Relaxed crystal structures

CaCdHf2O6 (Pmn21), relaxed in r2SCAN:
{"group": "Pmn2_1", "cell": {"a": 7.969, "b": 5.707, "c": 5.526}, "sites": [["Cd", "2a", 0, 0.7899, 0.99], ["Ca", "2a", 0, 0.305, 0.5133], ["Hf", "4b", 0.7497, 0.7563, 0.5008], ["O", "2a", 0, 0.204, 0.1047], ["O", "2a", 0, 0.7107, 0.3895], ["O", "4b", 0.8078, 0.0534, 0.694], ["O", "4b", 0.806, 0.5522, 0.8058]]}

Cs2CdO2 (Pbcn), relaxed in r2SCAN:
{"group": "Pbcn", "cell": {"a": 11.174, "b": 6.751, "c": 6.368}, "sites": [["Cs", "8d", 0.3441, 0.128, 0.0937], ["Cd", "4c", 0, 0.0339, 0.25], ["O", "8d", 0.0925, 0.1741, 0.9851]]}

Cs4CaCdO4 (P21212), relaxed in r2SCAN:
{"group": "P2_12_12", "cell": {"a": 6.291, "b": 11.354, "c": 6.826}, "sites": [["Cd", "2a", 0, 0, 0.7776], ["Ca", "2b", 0, 0.5, 0.2688], ["Cs", "4c", 0.8292, 0.3402, 0.8759], ["Cs", "4c", 0.6697, 0.6528, 0.6204], ["O", "4c", 0.7385, 0.0941, 0.9278], ["O", "4c", 0.7635, 0.904, 0.5747]]}
